Relaxed structures from a DFT study of interstitial H in amorphous Ga-Zn oxide (Ga:Zn = 5:1)

They can include metastable forms and reference structures, such as a clean host or a free molecule. Learned potentials proposed many of the starting structures, and made any amorphous part.

A periodic cell (Ga60HO102Zn12, charge +1), relaxed in r2SCAN:
175
Lattice="12.8269 0 0 0 12.8269 0 0 0 12.8269" pbc="T T T"
O 10.503 3.548 0.059
O 5.413 6.042 0.107
Ga 5.04 12.743 0.229
Ga 1.543 4.102 0.283
O 8.134 5.093 0.34
O 2.425 8.727 0.256
Ga 8.463 9.167 0.511
O 10.308 8.797 0.581
O 6.664 2.756 0.725
Ga 6.33 4.575 0.713
Ga 3.841 9.808 0.778
O 0.008 10.399 0.826
Ga 1.275 11.805 0.799
O 11.204 1.003 0.958
O 12.6 4.947 0.958
O 12.754 7.701 1.132
O 3.716 0.691 1.343
O 2.268 5.585 1.308
Ga 5.772 7.589 1.306
Ga 10.995 10.415 1.275
Ga 0.124 1.809 1.392
Ga 3.508 2.471 1.461
O 6.312 12.427 1.504
Ga 1.184 9.094 1.585
O 7.448 8.238 1.822
O 9.18 10.64 1.802
O 2.441 10.8 1.795
Zn 7.081 1.307 1.998
O 1.749 2.944 1.97
Ga 8.694 4.618 2.048
Ga 0.745 6.356 2.049
O 0.847 0.218 2.159
O 4.525 3.834 2.3
O 4.915 9.5 2.275
Ga 11.56 4.492 2.391
Ga 10.349 1.557 2.496
Ga 3.599 5.488 2.524
O 10.124 5.694 2.511
O 6.94 4.915 2.573
O 11.914 2.758 2.719
O 4.79 6.821 2.665
O 8.756 0.63 2.944
O 9.228 3.075 2.931
Zn 5.644 11.229 2.864
O 1.618 7.856 3.023
O 11.668 10.653 3.123
Ga 8.75 11.661 3.234
Zn 2.846 12.814 3.412
O 12.565 5.647 3.531
Ga 12.643 12.166 3.499
Ga 7.727 8.84 3.556
O 6.636 2.198 3.715
Ga 5.879 3.842 3.652
O 11.37 0.601 3.846
Zn 4.628 8.407 3.823
Ga 10.652 6.82 3.936
O 7.286 10.668 3.851
Zn 1.853 3.385 3.953
O 9.455 8.334 4.001
O 2.865 5.119 4.213
O 4.364 11.855 4.155
O 2.987 1.833 4.313
O 11.9 8.142 4.305
Ga 8.376 2.184 4.537
Ga 10.772 9.678 4.503
Ga 0.836 7.723 4.695
O 6.454 8.144 4.663
O 1.21 12.131 4.678
O 9.617 11.174 4.808
H 7.03 0.342 4.912
Ga 11.885 1.959 4.996
O 0.27 3.341 5.079
O 5.451 4.751 5.255
O 3.637 7.725 5.279
O 10.126 2.424 5.441
O 10.593 5.613 5.392
O 7.824 0.427 5.463
Ga 3.897 5.895 5.542
Ga 12.415 4.988 5.673
O 1.374 9.158 5.79
Ga 4.855 11.845 5.891
Ga 3.515 1.768 6.041
O 0.743 6.403 6.023
O 7.6 3.049 6.078
Ga 8.209 11.12 6.053
O 5.032 0.811 6.391
Ga 7.014 7.989 6.387
O 11.23 9.817 6.367
Ga 0.965 12.659 6.409
O 12.202 0.765 6.451
Ga 3.121 9.018 6.515
Ga 6.823 4.607 6.598
O 7.715 6.248 6.558
O 8.411 9.208 6.6
O 6.458 11.2 6.643
Zn 6.794 1.444 6.948
O 3.986 10.554 6.885
Ga 9.552 5.907 6.952
Ga 0.117 9.738 6.986
Zn 10.623 0.033 7.144
O 2.333 0.767 7.103
Ga 10.169 3.056 7.169
O 3.197 3.088 7.323
O 11.816 4.028 7.298
O 4.075 5.949 7.385
Ga 10.017 8.859 7.459
O 9.205 11.717 7.547
O 5.687 8.448 7.574
O 0.797 11.302 7.649
Zn 1.134 7.131 7.848
O 10.403 7.171 7.828
O 9.14 4.371 7.891
O 2.823 8.158 8.112
O 9.993 1.57 8.221
Ga 4.152 4.326 8.212
Ga 5.735 10.308 8.155
O 6.044 4.229 8.267
O 0.006 8.66 8.435
Ga 2.353 1.771 8.706
Ga 4.48 7.526 8.682
O 7.022 1.045 8.772
Ga 12.659 4.142 8.944
O 1.015 5.549 8.866
O 10.098 9.56 9.207
Ga 8.823 10.927 9.18
O 7.246 10.074 9.273
O 4.838 11.538 9.297
Ga 8.706 1.129 9.445
O 0.966 2.791 9.528
Ga 1.169 11.48 9.492
O 1.46 0.415 9.739
Zn 5.415 0.495 9.686
O 3.92 1.777 9.743
Ga 11.817 9.294 9.825
Zn 9.492 4.14 9.852
O 3.512 4.435 9.946
Ga 6.508 4.969 9.944
O 5.426 6.468 9.966
O 12.265 11.091 10.083
O 11.358 4.158 10.231
O 4.864 8.92 10.158
O 8.203 5.484 10.323
O 9.008 12.333 10.342
Ga 2.055 5.514 10.367
O 2.208 10.273 10.374
Ga 4.014 10.531 10.573
O 8.694 2.486 10.732
Ga 0.481 1.546 10.942
O 2.877 7.07 10.865
O 11.441 1.069 10.992
Ga 4.215 3.056 11.025
Zn 6.809 9.191 10.96
O 6.006 3.624 11.142
O 12.527 8.37 11.205
Zn 1.662 8.583 11.306
Ga 4.62 7.198 11.522
Ga 11.822 12.138 11.543
O 5.795 0.868 11.64
O 0.853 4.994 11.607
Ga 7.186 2.132 11.886
Ga 8.746 6.284 11.898
Ga 11.72 4.671 12.019
O 10.624 6.259 12.008
O 7.982 7.927 11.95
O 0.69 12.635 12.138
Ga 8.739 11.981 12.219
Ga 10.271 1.852 12.294
O 7.694 10.505 12.269
O 4.241 11.191 12.338
O 0.557 2.512 12.539
O 10.508 11.406 12.515
O 3.314 3.298 12.603
Ga 11.54 7.723 12.614
O 8.607 0.927 12.734
O 5.139 8.56 12.684

A periodic cell (Ga60HO102Zn12, charge +1), relaxed in HSE06:
175
Lattice="12.8269 0 0 0 12.8269 0 0 0 12.8269" pbc="T T T"
O 10.504 3.536 0.031
O 5.435 6.037 0.094
O 2.421 8.739 0.249
Ga 5.036 12.743 0.219
Ga 1.531 4.1 0.289
O 8.157 5.108 0.359
Ga 8.47 9.169 0.508
O 10.316 8.805 0.558
O 6.682 2.763 0.716
Ga 6.36 4.58 0.696
Ga 3.841 9.805 0.773
O 0.004 10.405 0.847
Ga 1.271 11.809 0.819
O 11.208 1.008 0.981
O 12.595 4.95 0.952
O 12.764 7.707 1.114
O 3.714 0.703 1.31
O 2.258 5.576 1.319
Ga 5.776 7.579 1.292
Ga 10.993 10.412 1.277
Ga 0.121 1.813 1.408
Ga 3.496 2.473 1.448
O 6.293 12.441 1.505
Ga 1.19 9.102 1.58
O 7.444 8.241 1.811
O 9.184 10.607 1.814
O 2.436 10.79 1.789
Zn 7.077 1.312 2.006
O 1.745 2.942 1.978
Ga 0.745 6.371 2.04
Ga 8.693 4.616 2.068
O 0.839 0.219 2.174
O 4.508 3.82 2.315
O 4.909 9.501 2.267
Ga 11.578 4.507 2.399
Ga 10.344 1.56 2.512
Ga 3.598 5.478 2.521
O 10.124 5.676 2.541
O 6.935 4.905 2.563
O 4.787 6.811 2.643
O 11.902 2.771 2.715
O 8.759 0.613 2.918
O 9.213 3.065 2.946
Zn 5.636 11.227 2.857
O 1.602 7.867 3.021
O 11.653 10.671 3.128
Ga 8.744 11.653 3.221
O 12.568 5.673 3.518
Ga 7.734 8.841 3.541
Ga 12.63 12.176 3.509
Zn 2.827 12.815 3.464
Ga 5.872 3.842 3.643
O 6.637 2.207 3.72
Zn 4.652 8.389 3.81
O 7.283 10.662 3.833
O 11.374 0.623 3.856
Ga 10.657 6.82 3.943
Zn 1.857 3.39 3.964
O 9.457 8.33 3.996
O 2.874 5.121 4.215
O 4.362 11.856 4.157
O 11.895 8.149 4.298
O 2.96 1.826 4.352
Ga 10.765 9.679 4.494
Ga 8.368 2.205 4.553
Ga 0.824 7.725 4.689
O 6.475 8.138 4.656
O 1.187 12.132 4.698
O 9.602 11.164 4.797
H 7.045 0.354 4.89
Ga 11.876 1.975 5.01
O 0.25 3.361 5.068
O 5.458 4.759 5.244
O 3.658 7.726 5.277
O 7.829 0.445 5.447
O 10.603 5.628 5.408
O 10.121 2.441 5.456
Ga 3.907 5.899 5.535
Ga 12.411 4.992 5.698
O 1.378 9.146 5.796
Ga 4.861 11.836 5.885
O 0.734 6.409 6.018
Ga 3.504 1.757 6.068
O 7.586 3.058 6.085
Ga 8.216 11.105 6.05
O 5.019 0.797 6.389
Ga 7.024 7.986 6.379
O 11.235 9.81 6.354
Ga 0.952 12.67 6.425
O 12.197 0.779 6.455
Ga 3.127 9.008 6.511
Ga 6.811 4.613 6.597
O 7.714 6.245 6.556
O 8.417 9.203 6.596
O 6.467 11.197 6.629
Zn 6.784 1.436 6.935
O 4.004 10.538 6.872
Ga 9.545 5.911 6.958
Ga 0.12 9.742 6.977
O 2.316 0.772 7.128
Zn 10.614 0.056 7.156
Ga 10.178 3.063 7.183
O 3.211 3.074 7.348
O 11.828 4.021 7.309
O 4.079 5.943 7.373
Ga 10.025 8.865 7.451
O 9.211 11.709 7.533
O 5.705 8.447 7.574
O 0.782 11.305 7.653
Zn 1.138 7.128 7.848
O 10.38 7.179 7.833
O 9.153 4.377 7.893
O 2.84 8.144 8.104
Ga 5.749 10.309 8.144
O 9.98 1.579 8.228
Ga 4.149 4.335 8.215
O 6.039 4.242 8.268
O 0.003 8.661 8.42
Ga 2.35 1.77 8.73
Ga 4.496 7.529 8.675
O 7.013 1.018 8.754
O 1.013 5.55 8.877
Ga 12.663 4.142 8.958
O 10.112 9.574 9.192
Ga 8.829 10.928 9.164
O 7.258 10.073 9.259
O 4.852 11.522 9.296
Ga 8.684 1.13 9.44
O 0.955 2.78 9.538
Ga 1.171 11.48 9.495
Zn 5.409 0.491 9.691
O 1.454 0.411 9.755
O 3.906 1.77 9.774
Ga 11.823 9.292 9.814
Zn 9.482 4.137 9.86
O 3.5 4.434 9.941
Ga 6.501 4.967 9.95
O 5.414 6.46 9.961
O 12.278 11.08 10.098
O 11.353 4.174 10.226
O 4.874 8.909 10.162
O 8.191 5.48 10.34
O 9.01 12.332 10.322
Ga 2.05 5.514 10.376
O 2.222 10.273 10.355
Ga 4.025 10.52 10.569
O 8.649 2.492 10.7
O 2.872 7.061 10.881
Zn 6.833 9.191 10.946
O 11.45 1.055 11.01
Ga 0.482 1.54 10.957
Ga 4.204 3.07 11.029
O 5.99 3.629 11.145
O 12.525 8.369 11.192
Zn 1.665 8.589 11.302
Ga 4.617 7.199 11.514
O 5.812 0.857 11.639
O 0.849 4.976 11.606
Ga 11.838 12.126 11.554
Ga 7.187 2.128 11.881
Ga 8.753 6.288 11.901
O 7.993 7.928 11.949
Ga 11.713 4.671 12.015
O 10.628 6.263 12.01
Ga 8.752 11.983 12.192
O 0.697 12.624 12.15
Ga 10.294 1.831 12.315
O 7.716 10.507 12.262
O 4.252 11.182 12.331
O 10.513 11.423 12.528
O 0.564 2.498 12.555
O 3.303 3.311 12.603
Ga 11.546 7.727 12.603
O 8.626 0.926 12.701
O 5.126 8.546 12.686

A periodic cell (Ga60O102Zn12), relaxed in r2SCAN:
174
Lattice="12.8269 0 0 0 12.8269 0 0 0 12.8269" pbc="T T T"
O 10.503 3.542 0.058
O 5.411 6.024 0.113
O 2.413 8.719 0.249
Ga 5.027 12.735 0.208
Ga 1.54 4.096 0.296
O 8.12 5.074 0.354
Ga 8.451 9.164 0.52
O 10.302 8.794 0.571
O 6.629 2.732 0.732
Ga 6.317 4.555 0.736
Ga 3.83 9.796 0.778
O 12.82 10.39 0.804
Ga 1.259 11.803 0.818
O 11.196 1.008 0.958
O 12.598 4.935 0.966
O 12.751 7.69 1.135
O 3.688 0.684 1.282
O 2.268 5.572 1.328
Ga 5.769 7.568 1.31
Ga 10.982 10.412 1.273
Ga 0.114 1.801 1.405
Ga 3.508 2.456 1.461
O 6.287 12.418 1.493
Ga 1.174 9.093 1.581
O 7.438 8.227 1.828
O 9.161 10.624 1.798
O 2.414 10.776 1.8
Zn 7.038 1.294 2.035
O 1.749 2.93 1.982
Ga 8.687 4.576 2.056
Ga 0.745 6.352 2.062
O 0.827 0.208 2.19
O 4.527 3.805 2.327
O 4.893 9.499 2.28
Ga 11.559 4.476 2.399
Ga 10.3 1.541 2.478
Ga 3.607 5.463 2.538
O 10.115 5.662 2.519
O 6.934 4.882 2.59
O 11.915 2.745 2.749
O 4.784 6.809 2.669
O 9.194 3.02 2.885
Zn 5.606 11.242 2.864
O 8.711 0.596 2.956
O 1.618 7.857 3.024
O 11.665 10.638 3.108
Ga 8.705 11.633 3.236
O 12.564 5.636 3.531
Ga 12.582 12.172 3.521
Zn 2.752 12.798 3.507
Ga 7.71 8.83 3.569
Ga 5.899 3.8 3.689
O 11.302 0.604 3.836
O 6.621 2.144 3.759
Zn 4.612 8.403 3.821
O 7.241 10.649 3.835
Ga 10.644 6.805 3.927
Zn 1.864 3.386 3.966
O 9.442 8.305 3.982
O 4.298 11.828 4.147
O 2.873 5.115 4.228
O 2.974 1.821 4.337
O 11.902 8.13 4.252
Ga 10.764 9.646 4.487
Ga 8.351 2.01 4.605
Ga 0.832 7.737 4.697
O 6.432 8.119 4.66
O 1.125 12.157 4.728
O 9.608 11.111 4.77
Ga 11.871 2.013 4.937
O 0.291 3.366 5.092
O 5.46 4.733 5.276
O 3.633 7.717 5.285
O 10.149 2.568 5.39
O 10.601 5.642 5.407
Ga 3.92 5.889 5.55
O 8.301 0.429 5.732
Ga 12.417 5.003 5.684
O 1.373 9.169 5.793
Ga 4.864 11.85 5.859
O 0.74 6.423 6.027
Ga 3.496 1.751 6.069
O 7.59 3.003 6.093
Ga 8.219 11.203 6.058
O 11.24 9.765 6.338
O 5.007 0.79 6.425
O 12.051 0.805 6.398
Ga 7.01 7.979 6.382
O 7.704 6.238 6.549
Ga 3.121 9.02 6.515
Ga 0.811 12.73 6.453
Ga 6.854 4.563 6.616
O 8.382 9.208 6.567
O 6.464 11.251 6.641
Zn 10.185 0.252 6.731
Zn 6.872 1.263 6.865
O 4.016 10.542 6.864
Ga 9.545 5.953 6.955
Ga 0.108 9.759 6.985
O 2.237 0.809 7.102
Ga 10.162 3.103 7.147
O 3.205 3.082 7.345
O 11.817 4.066 7.31
O 4.071 5.949 7.395
Ga 9.976 8.924 7.461
O 5.694 8.452 7.582
O 9.291 11.573 7.56
O 0.775 11.324 7.653
O 10.379 7.227 7.825
O 9.133 4.413 7.888
Zn 1.135 7.143 7.855
O 2.831 8.164 8.116
Ga 5.749 10.324 8.133
O 9.945 1.62 8.19
Ga 4.166 4.324 8.217
O 6.05 4.236 8.285
O 0.03 8.683 8.443
Ga 2.335 1.773 8.72
Ga 4.487 7.527 8.683
O 7.018 1.016 8.755
O 1.013 5.557 8.875
Ga 12.656 4.149 8.952
Ga 8.836 10.928 9.201
O 10.078 9.523 9.26
O 7.242 10.084 9.277
O 4.831 11.527 9.291
Ga 8.698 1.136 9.427
O 0.956 2.796 9.548
Ga 1.149 11.476 9.491
Zn 5.414 0.494 9.662
O 1.444 0.411 9.757
O 3.899 1.757 9.764
Zn 9.484 4.131 9.841
Ga 11.807 9.273 9.827
O 3.51 4.427 9.949
Ga 6.506 4.962 9.96
O 5.426 6.463 9.974
O 12.271 11.06 10.125
O 11.351 4.168 10.235
O 4.858 8.9 10.18
O 8.201 5.473 10.342
Ga 2.054 5.507 10.373
O 2.205 10.271 10.365
O 8.999 12.347 10.351
Ga 4.011 10.52 10.566
O 8.691 2.479 10.739
O 2.872 7.063 10.871
Zn 6.817 9.184 10.949
O 11.434 1.066 10.997
Ga 0.471 1.543 10.957
Ga 4.208 3.049 11.031
O 6 3.609 11.146
O 12.526 8.333 11.197
Zn 1.656 8.583 11.296
Ga 4.616 7.201 11.523
O 5.804 0.845 11.623
O 0.852 4.99 11.617
Ga 11.813 12.134 11.551
Ga 7.179 2.117 11.894
Ga 8.737 6.271 11.919
Ga 11.716 4.667 12.026
O 10.614 6.251 12.028
O 7.968 7.914 11.963
Ga 8.723 11.983 12.219
O 0.673 12.646 12.165
Ga 10.258 1.851 12.285
O 7.69 10.497 12.264
O 4.232 11.173 12.332
O 10.493 11.417 12.526
O 0.553 2.51 12.555
O 3.314 3.31 12.611
Ga 11.537 7.718 12.617
O 8.602 0.927 12.746
O 5.13 8.545 12.701

A periodic cell (Ga60HO102Zn12, charge -1), relaxed in r2SCAN:
175
Lattice="12.8269 0 0 0 12.8269 0 0 0 12.8269" pbc="T T T"
O 8.281 5.102 0.203
O 5.447 6.03 0.165
Ga 1.519 4.063 0.298
O 2.404 8.851 0.321
Ga 5.07 12.806 0.252
Ga 8.434 9.028 0.404
O 6.553 2.821 0.712
Ga 6.629 4.678 0.737
O 10.252 8.852 0.772
Ga 3.826 9.932 0.79
Ga 1.265 11.807 0.79
O 11.122 1.014 0.903
O 12.465 4.949 0.93
O 0.07 10.367 1.003
O 12.689 7.636 1.177
O 2.169 5.563 1.341
Ga 5.704 7.665 1.305
Ga 11.007 10.518 1.327
O 3.776 0.762 1.361
Ga 0.08 1.824 1.391
Ga 3.549 2.532 1.456
O 6.373 12.525 1.504
Ga 10.877 4.197 1.64
Ga 1.122 8.951 1.647
O 9.28 11.247 1.675
O 7.438 8.229 1.776
O 2.631 11.098 1.774
Zn 7.174 1.446 1.989
O 1.755 2.93 1.952
O 0.764 0.219 2.114
Ga 0.557 6.178 2.062
O 4.955 9.485 2.204
O 9.322 3.193 2.284
O 4.429 3.857 2.426
Ga 10.342 1.591 2.504
O 10.069 5.726 2.531
O 11.86 2.854 2.563
O 6.876 5.021 2.579
Ga 3.515 5.524 2.561
O 4.692 6.876 2.635
Zn 5.731 11.252 2.818
O 1.651 7.845 3.038
Ga 8.616 4.695 3.131
O 8.752 0.782 3.175
O 11.571 10.701 3.173
Zn 2.955 12.703 3.273
Ga 8.784 11.767 3.353
Ga 7.764 8.813 3.53
Ga 12.635 12.169 3.493
O 6.741 2.331 3.718
Ga 5.837 3.9 3.663
O 12.636 5.869 3.713
O 7.357 10.632 3.687
O 11.397 0.647 3.816
Zn 4.633 8.436 3.826
Zn 1.875 3.318 3.929
Ga 10.802 6.799 3.876
O 9.484 8.339 3.951
O 4.422 11.734 4.141
O 2.992 1.742 4.287
O 2.831 5.116 4.265
O 11.907 8.229 4.349
O 6.471 8.149 4.631
Ga 10.733 9.676 4.581
H 8.418 4.629 4.666
Ga 0.789 7.576 4.666
O 1.196 12.074 4.66
Ga 8.203 1.818 4.826
O 9.601 11.168 4.899
Ga 11.844 1.958 5.027
O 0.266 3.296 5.015
O 5.466 4.755 5.296
O 3.698 7.716 5.303
O 10.057 2.453 5.36
O 10.646 5.677 5.412
Ga 12.431 4.967 5.583
Ga 3.898 5.883 5.574
O 7.933 0.26 5.77
O 1.342 9.042 5.809
Ga 4.888 11.748 5.89
Ga 3.493 1.691 6.022
O 0.762 6.342 6.097
Ga 8.211 11.234 6.212
O 7.515 2.856 6.282
O 4.959 0.699 6.444
O 12.14 0.708 6.439
Ga 7.024 7.992 6.369
Ga 0.922 12.612 6.376
Ga 3.083 8.982 6.518
O 11.206 9.812 6.457
Ga 6.904 4.539 6.593
O 7.711 6.249 6.571
O 8.406 9.212 6.617
O 6.429 11.087 6.722
Ga 9.564 5.953 6.917
O 3.935 10.515 6.885
Ga 0.108 9.665 6.998
O 2.231 0.793 7.081
Zn 6.74 1.181 7.053
Ga 10.096 3.029 7.111
Zn 10.567 0.004 7.191
O 11.807 3.93 7.213
O 3.226 3.044 7.306
O 4.005 5.933 7.419
O 5.707 8.398 7.571
Ga 9.958 8.892 7.553
O 0.835 11.244 7.614
O 9.269 11.61 7.738
O 9.128 4.387 7.815
Zn 1.139 7.108 7.853
O 10.37 7.192 7.873
O 2.807 8.142 8.141
O 9.961 1.58 8.234
Ga 4.165 4.295 8.195
O 6.04 4.28 8.25
Ga 5.697 10.239 8.267
O 0.024 8.641 8.503
Ga 2.351 1.763 8.689
Ga 4.477 7.529 8.679
Ga 12.666 4.101 8.83
O 7.037 1.02 8.911
O 1.013 5.522 8.877
O 4.768 11.617 9.264
O 10.057 9.486 9.352
O 7.23 10.121 9.385
Ga 8.839 10.915 9.41
Ga 8.74 1.064 9.521
O 0.954 2.775 9.506
Ga 1.161 11.468 9.451
O 1.48 0.397 9.735
Zn 5.393 0.511 9.738
O 3.899 1.799 9.747
Zn 9.48 4.111 9.776
O 3.544 4.442 9.946
Ga 6.52 5.002 9.9
Ga 11.813 9.299 9.86
O 5.422 6.508 10.003
O 4.856 9.066 9.959
O 12.232 11.123 9.974
O 11.358 4.261 10.095
O 8.232 5.518 10.163
Ga 2.079 5.497 10.348
O 2.18 10.295 10.416
Ga 3.983 10.6 10.548
O 9.066 12.348 10.52
O 8.765 2.475 10.789
Ga 0.495 1.52 10.934
O 11.444 1.098 10.951
Ga 4.258 3.056 11.041
O 2.866 7.051 10.955
Zn 6.687 9.212 11.021
O 6.048 3.621 11.052
O 12.52 8.502 11.326
Zn 1.676 8.605 11.354
Ga 11.771 12.152 11.442
O 0.883 4.992 11.609
Ga 4.612 7.032 11.611
O 5.731 0.971 11.661
Ga 11.804 4.821 11.825
Ga 8.759 6.264 11.777
O 8.023 7.928 11.802
Ga 7.172 2.187 11.906
O 10.661 6.367 11.905
O 0.645 12.565 12.099
Ga 10.215 1.856 12.238
O 4.325 11.229 12.308
O 7.713 10.486 12.363
O 10.592 11.266 12.43
O 0.608 2.46 12.53
O 3.325 3.347 12.596
O 5.13 8.553 12.562
Ga 8.799 11.944 12.637
O 10.647 3.592 12.659
Ga 11.471 7.81 12.678
O 8.562 0.968 12.824

A periodic cell (Ga60HO102Zn12, charge -1), relaxed in HSE06:
175
Lattice="12.8269 0 0 0 12.8269 0 0 0 12.8269" pbc="T T T"
O 8.291 5.132 0.214
O 5.464 6.035 0.153
Ga 5.074 12.806 0.249
Ga 1.506 4.059 0.304
O 2.394 8.884 0.328
Ga 8.439 9.028 0.401
O 6.576 2.835 0.702
Ga 6.645 4.69 0.737
O 10.257 8.858 0.759
Ga 3.824 9.948 0.794
Ga 1.259 11.804 0.805
O 11.117 1.019 0.911
O 12.461 4.944 0.926
O 0.074 10.364 1.04
O 12.69 7.621 1.16
Ga 5.701 7.67 1.295
Ga 11.006 10.519 1.333
O 3.804 0.79 1.36
Ga 0.072 1.817 1.39
Ga 3.547 2.551 1.444
O 2.156 5.553 1.355
O 6.368 12.53 1.505
Ga 10.876 4.191 1.635
Ga 1.108 8.929 1.642
O 9.282 11.247 1.674
O 7.433 8.24 1.769
O 2.661 11.145 1.759
Zn 7.171 1.448 1.991
O 1.759 2.927 1.951
O 0.747 0.217 2.117
Ga 0.544 6.17 2.063
O 4.951 9.485 2.199
O 9.329 3.191 2.284
O 4.429 3.86 2.428
Ga 10.344 1.594 2.511
O 10.075 5.716 2.541
O 11.86 2.856 2.551
O 6.884 5.017 2.578
Ga 3.511 5.522 2.561
O 4.688 6.873 2.616
Zn 5.742 11.244 2.816
O 1.631 7.843 3.038
Ga 8.621 4.688 3.127
O 8.757 0.782 3.181
O 11.552 10.719 3.178
Zn 3.005 12.723 3.246
Ga 8.79 11.768 3.35
Ga 7.77 8.813 3.523
Ga 12.629 12.176 3.503
O 6.751 2.341 3.716
Ga 5.842 3.903 3.656
O 12.627 5.874 3.713
O 7.37 10.627 3.673
O 11.403 0.664 3.821
Zn 4.655 8.419 3.822
Zn 1.873 3.309 3.932
Ga 10.797 6.797 3.879
O 9.486 8.338 3.944
O 4.441 11.742 4.141
O 2.985 1.735 4.307
O 2.838 5.114 4.264
O 11.901 8.232 4.332
O 6.488 8.149 4.629
Ga 10.729 9.675 4.576
H 8.424 4.615 4.667
Ga 0.774 7.578 4.665
O 1.163 12.061 4.685
Ga 8.201 1.822 4.831
O 9.591 11.16 4.896
Ga 11.839 1.962 5.041
O 0.25 3.304 5.008
O 5.466 4.76 5.283
O 3.709 7.715 5.301
O 10.053 2.453 5.375
O 10.644 5.685 5.418
Ga 12.423 4.97 5.581
Ga 3.901 5.885 5.566
O 7.939 0.266 5.774
O 1.342 9.029 5.821
Ga 4.889 11.742 5.889
Ga 3.483 1.675 6.038
O 0.749 6.344 6.091
Ga 8.215 11.238 6.21
O 7.498 2.863 6.276
O 4.949 0.686 6.448
O 12.134 0.72 6.448
Ga 7.034 7.99 6.366
O 11.21 9.796 6.445
Ga 0.907 12.616 6.39
Ga 3.085 8.972 6.516
Ga 6.887 4.541 6.587
O 7.706 6.241 6.564
O 8.409 9.209 6.615
O 6.434 11.084 6.712
Ga 9.555 5.95 6.917
O 3.948 10.498 6.874
Zn 6.735 1.182 7.048
Ga 0.109 9.67 6.997
O 2.216 0.795 7.096
Ga 10.106 3.034 7.12
Zn 10.554 0.029 7.203
O 11.813 3.929 7.216
O 3.235 3.026 7.322
O 4.004 5.928 7.404
Ga 9.96 8.893 7.547
O 5.723 8.397 7.574
O 0.823 11.246 7.624
O 9.275 11.604 7.729
O 9.136 4.386 7.815
Zn 1.137 7.103 7.85
O 10.342 7.193 7.874
O 2.819 8.127 8.135
O 9.949 1.592 8.246
Ga 4.155 4.301 8.191
O 6.028 4.289 8.245
Ga 5.714 10.241 8.259
O 0.018 8.64 8.493
Ga 2.345 1.762 8.702
Ga 4.491 7.534 8.674
Ga 12.665 4.104 8.836
O 7.033 1.011 8.908
O 1.008 5.525 8.889
O 10.07 9.496 9.338
O 4.786 11.602 9.265
O 7.241 10.121 9.376
Ga 8.847 10.917 9.399
Ga 8.729 1.063 9.526
O 0.94 2.768 9.504
Ga 1.163 11.47 9.459
O 1.468 0.398 9.746
Zn 5.388 0.51 9.743
O 3.881 1.789 9.773
Zn 9.474 4.109 9.777
O 3.527 4.441 9.936
Ga 6.508 4.998 9.899
Ga 11.818 9.298 9.853
O 5.405 6.498 9.999
O 4.867 9.055 9.967
O 12.243 11.115 9.988
O 11.354 4.269 10.094
O 8.216 5.507 10.176
Ga 2.072 5.499 10.359
O 2.195 10.297 10.403
Ga 3.997 10.591 10.546
O 9.072 12.344 10.507
O 8.75 2.472 10.788
Ga 0.488 1.522 10.937
O 11.447 1.092 10.966
Ga 4.244 3.069 11.035
O 6.032 3.615 11.041
O 2.857 7.042 10.983
Zn 6.707 9.215 11.011
O 12.517 8.505 11.322
Zn 1.68 8.616 11.357
Ga 11.781 12.149 11.448
O 0.876 4.976 11.61
Ga 4.611 7.036 11.607
O 5.747 0.96 11.664
Ga 11.798 4.819 11.823
Ga 8.761 6.269 11.771
O 8.036 7.933 11.797
Ga 7.168 2.184 11.902
O 10.663 6.368 11.899
O 0.648 12.551 12.109
Ga 10.214 1.85 12.246
O 4.338 11.227 12.302
O 7.73 10.485 12.361
O 10.603 11.278 12.443
O 0.613 2.448 12.536
O 3.317 3.358 12.591
O 5.118 8.549 12.564
Ga 8.81 11.942 12.641
O 10.649 3.587 12.655
Ga 11.469 7.811 12.669
O 8.57 0.96 12.808
